Relaxed structures: P63/mmc Ti2AlN(0001) on Fm-3m TiN(100)

8 cells of Ti2AlN(0001) on 7 of TiN(100), with [11-20] along [011]; the film is strained by +1.6% and +0.6% in the plane and −0.5% along its normal. The learned potential PET-MAD placed the film on the substrate, for up to three pairs of terminations. DFT then relaxed up to 6 Å on each side of the interface, with the rest of the substrate held and the rest of the film rigid, and the same atoms of each slab alone.

The interface (16 Al, 58 N and 74 Ti atoms), relaxed in r2SCAN+rVV10:
148
Lattice="2.9929 0 0 0 20.9503 0 0 0 38.4" pbc="T T F"
N 0.001 0 7.169
N 0.001 2.993 7.169
N 0.001 5.985 7.169
N 0.001 8.978 7.169
N 0.001 11.971 7.169
N 0.001 14.964 7.169
N 0.001 17.957 7.169
Ti 1.496 1.494 7.351
Ti 1.496 4.487 7.351
Ti 1.496 7.48 7.351
Ti 1.496 10.473 7.351
Ti 1.496 13.466 7.351
Ti 1.496 16.459 7.351
Ti 1.496 19.451 7.351
N 1.496 1.495 9.332
N 1.496 4.488 9.332
N 1.496 7.481 9.332
N 1.496 10.473 9.332
N 1.496 13.466 9.332
N 1.496 16.459 9.332
N 1.496 19.452 9.332
Ti 2.991 -0.002 9.352
Ti 2.991 2.991 9.352
Ti 2.991 5.984 9.352
Ti 2.991 8.977 9.352
Ti 2.991 11.97 9.352
Ti 2.991 14.962 9.352
Ti 2.991 17.955 9.352
Ti 1.494 1.496 11.432
Ti 1.494 4.489 11.432
Ti 1.494 7.482 11.432
Ti 1.494 10.475 11.432
Ti 1.494 13.468 11.432
Ti 1.494 16.461 11.432
Ti 1.494 19.454 11.432
N 2.992 -0.001 11.462
N 2.992 2.992 11.462
N 2.992 5.984 11.462
N 2.992 8.977 11.462
N 2.992 11.97 11.462
N 2.992 14.963 11.462
N 2.992 17.956 11.462
N 1.495 4.488 13.537
N 1.495 7.483 13.53
Ti 2.991 8.984 13.549
N 1.495 10.472 13.517
N 1.495 13.466 13.53
N 1.495 16.461 13.537
N 1.495 1.491 13.583
Ti 2.991 2.997 13.594
Ti 2.991 5.977 13.561
Ti 2.991 11.965 13.552
Ti 2.991 14.968 13.555
Ti 2.991 17.957 13.595
N 1.495 19.457 13.592
Ti 2.991 20.946 13.632
Ti 1.495 4.507 15.647
N 2.991 6.009 15.615
Ti 1.495 7.507 15.615
N 2.991 8.986 15.614
Ti 1.494 10.465 15.617
N 2.991 11.957 15.609
Ti 1.495 13.441 15.625
N 2.991 14.935 15.612
Ti 1.495 16.432 15.646
Ti 1.494 1.49 15.66
N 2.991 2.996 15.682
N 2.991 17.953 15.67
Ti 1.494 19.468 15.704
N 2.991 0.002 15.754
Ti 2.991 6.066 17.607
Ti 2.991 9.025 17.629
Ti 2.991 11.915 17.607
Ti 2.991 14.872 17.623
Ti 2.991 3.184 17.709
Ti 2.991 17.784 17.683
N 1.494 4.627 17.804
N 1.494 10.468 17.786
N 1.495 16.321 17.797
Ti 2.991 20.948 17.848
N 1.495 13.392 18.029
N 1.494 7.545 18.108
N 1.494 19.398 18.366
N 1.494 1.591 18.594
Ti 1.494 5.008 19.907
Ti 1.494 10.479 19.883
Ti 2.991 13.262 19.944
Ti 1.494 15.981 19.889
Ti 2.991 7.736 19.958
Ti 1.494 0.003 20.13
Ti 2.991 2.371 20.1
Ti 2.99 18.618 20.068
N 2.991 5.998 21.128
N 1.494 8.691 21.066
N 2.991 11.367 21.109
N 1.494 14.078 21.09
N 1.494 3.39 21.18
N 2.991 16.707 21.161
N 2.991 0.825 21.348
N 1.494 19.259 21.327
Ti 1.494 6.919 22.245
Ti 2.991 9.569 22.225
Ti 1.494 12.236 22.225
Ti 2.991 14.899 22.245
Ti 2.991 4.321 22.301
Ti 1.494 17.487 22.335
Ti 1.494 1.735 22.425
Ti 2.99 20.081 22.441
Al 1.494 0.004 24.544
Al 2.99 2.623 24.544
Al 1.494 5.242 24.544
Al 2.99 7.861 24.544
Al 1.494 10.479 24.544
Al 2.99 13.098 24.544
Al 1.494 15.717 24.544
Al 2.99 18.336 24.544
Ti 1.495 1.747 26.741
Ti 2.992 4.365 26.741
Ti 1.495 6.984 26.741
Ti 2.992 9.603 26.741
Ti 1.495 12.222 26.741
Ti 2.992 14.841 26.741
Ti 1.495 17.459 26.741
Ti 2.992 20.078 26.741
N 2.993 0.874 27.885
N 1.496 3.493 27.885
N 2.993 6.111 27.885
N 1.496 8.73 27.885
N 2.993 11.349 27.885
N 1.496 13.968 27.885
N 2.993 16.587 27.885
N 1.496 19.205 27.885
Ti 1.498 -0.001 29.047
Ti 0.001 2.618 29.047
Ti 1.498 5.237 29.047
Ti 0.001 7.856 29.047
Ti 1.498 10.474 29.047
Ti 0.001 13.093 29.047
Ti 1.498 15.712 29.047
Ti 0.001 18.331 29.047
Al 1.506 1.743 31.269
Al 0.009 4.362 31.269
Al 1.506 6.98 31.269
Al 0.009 9.599 31.269
Al 1.506 12.218 31.269
Al 0.009 14.837 31.269
Al 1.506 17.455 31.269
Al 0.009 20.074 31.269

The strained slab of P63/mmc Ti2AlN(0001) alone (16 Al, 16 N and 32 Ti atoms), relaxed in r2SCAN+rVV10:
64
Lattice="2.9929 0 0 0 20.9503 0 0 0 25.6" pbc="T T F"
Ti 0.002 2.594 7.183
Ti 1.498 5.213 7.183
Ti 0.002 7.832 7.183
Ti 1.498 10.45 7.183
Ti 0.002 13.069 7.183
Ti 1.498 15.688 7.183
Ti 0.002 18.307 7.183
Ti 1.498 20.925 7.183
N 0.002 0.851 8.299
N 1.498 3.47 8.299
N 0.002 6.089 8.299
N 1.498 8.707 8.299
N 0.002 11.326 8.299
N 1.498 13.945 8.299
N 0.002 16.564 8.299
N 1.498 19.182 8.299
Ti 1.498 6.963 9.45
Ti 0.002 9.582 9.45
Ti 1.498 12.201 9.45
Ti 0.002 14.819 9.45
Ti 1.498 1.726 9.45
Ti 0.002 4.344 9.45
Ti 1.498 17.438 9.45
Ti 0.002 20.057 9.45
Al 0.001 2.604 11.681
Al 1.497 5.222 11.681
Al 0.001 7.841 11.681
Al 1.497 10.46 11.681
Al 0.001 13.079 11.681
Al 1.497 15.697 11.681
Al 0.001 18.316 11.681
Al 1.497 20.935 11.681
Ti 1.499 1.727 13.878
Ti 0.003 4.346 13.878
Ti 1.499 6.965 13.878
Ti 0.003 9.584 13.878
Ti 1.499 12.203 13.878
Ti 0.003 14.821 13.878
Ti 1.499 17.44 13.878
Ti 0.003 20.059 13.878
N 0.003 0.855 15.022
N 1.5 3.473 15.022
N 0.003 6.092 15.022
N 1.5 8.711 15.022
N 0.003 11.33 15.022
N 1.5 13.949 15.022
N 0.003 16.567 15.022
N 1.5 19.186 15.022
Ti 0.005 2.599 16.184
Ti 1.501 5.218 16.184
Ti 0.005 7.836 16.184
Ti 1.501 10.455 16.184
Ti 0.005 13.074 16.184
Ti 1.501 15.693 16.184
Ti 0.005 18.311 16.184
Ti 1.501 20.93 16.184
Al 1.51 1.723 18.406
Al 0.013 4.342 18.406
Al 1.51 6.961 18.406
Al 0.013 9.58 18.406
Al 1.51 12.199 18.406
Al 0.013 14.817 18.406
Al 1.51 17.436 18.406
Al 0.013 20.055 18.406
